Relaxed structures from a DFT study of the recoil ejection of GeH from the surface of Si0.5Ge0.5(100)-(2×1), with one H on each dimer atom

They can include metastable forms, forms that only their symmetry keeps from distorting, and reference structures, such as a clean host or a free molecule. Many lattices were held, and may come from another functional. Learned potentials proposed many of the starting structures, and made any amorphous part.

A slab (28 Ge, 24 H and 28 Si atoms), relaxed in r2SCAN with the first 32 atoms held:
80
Lattice="11.0667 0 0 0 11.0667 0 0 0 24.6" pbc="T T F"
H 3.598 0.842 2.015
H 9.121 0.841 2.006
H 4.704 1.916 2.021
H 10.257 1.954 2.036
H 0.807 3.582 2.037
H 6.372 3.599 2.017
H 1.93 4.685 2.029
H 7.483 4.721 2.046
H 9.133 6.326 2.044
H 3.584 6.371 2
H 4.724 7.489 2.036
H 10.237 7.505 2.044
H 0.831 9.102 2.049
H 6.342 9.119 2.042
H 1.928 10.234 2.017
H 7.467 10.225 2.018
Ge 2.767 0 2.959
Ge 8.3 0 2.959
Si 0 2.767 2.959
Ge 5.533 2.767 2.959
Ge 2.767 5.533 2.959
Si 8.3 5.533 2.959
Si 0 8.3 2.959
Si 5.533 8.3 2.959
Si 1.383 1.383 4.343
Ge 6.917 1.383 4.343
Si 4.15 4.15 4.343
Ge 9.683 4.15 4.343
Si 1.383 6.917 4.343
Si 6.917 6.917 4.343
Ge 4.15 9.683 4.343
Ge 9.683 9.683 4.343
Si 2.722 2.809 5.672
Si 0.055 5.512 5.702
Ge 5.534 5.534 5.721
Ge 2.754 8.278 5.742
Si 8.256 8.3 5.685
Si 5.55 11.046 5.715
Ge 11.064 0.047 5.761
Ge 8.334 2.74 5.787
Ge 4.115 1.384 6.985
Ge 9.664 6.899 6.986
Si 1.366 4.125 7.134
Si 6.936 4.166 7.061
Si 1.399 9.705 7.058
Si 9.717 1.401 7.233
Ge 4.163 6.92 7.224
Ge 6.907 9.665 7.171
Ge 5.536 2.775 8.365
Si 8.276 5.543 8.36
Ge 11.053 8.326 8.363
Si 2.767 11.056 8.361
Si 0.038 2.762 8.582
Ge 2.729 5.491 8.616
Si 5.537 8.306 8.647
Ge 8.342 11.059 8.639
Si 1.457 1.285 9.824
Si 6.988 6.837 9.846
Si 4.083 9.777 9.839
Ge 6.827 1.436 9.937
Ge 4.227 4.078 9.95
Ge 9.633 4.238 9.854
Ge 1.286 6.985 9.929
Si 9.784 9.611 9.916
Si 4.993 0.453 11.114
Ge 3.258 2.177 11.147
Si 6.066 5.081 11.116
Si 10.526 6.05 11.139
Ge 8.8 7.782 11.122
Ge 2.265 8.878 11.125
Si 0.508 10.594 11.073
Ge 7.776 3.325 11.162
H 5.344 0.043 12.503
H 5.721 5.489 12.507
H 10.865 5.653 12.534
H 0.165 11.002 12.465
H 2.829 2.523 12.589
H 8.187 2.981 12.611
H 8.372 8.155 12.558
H 2.665 8.533 12.577
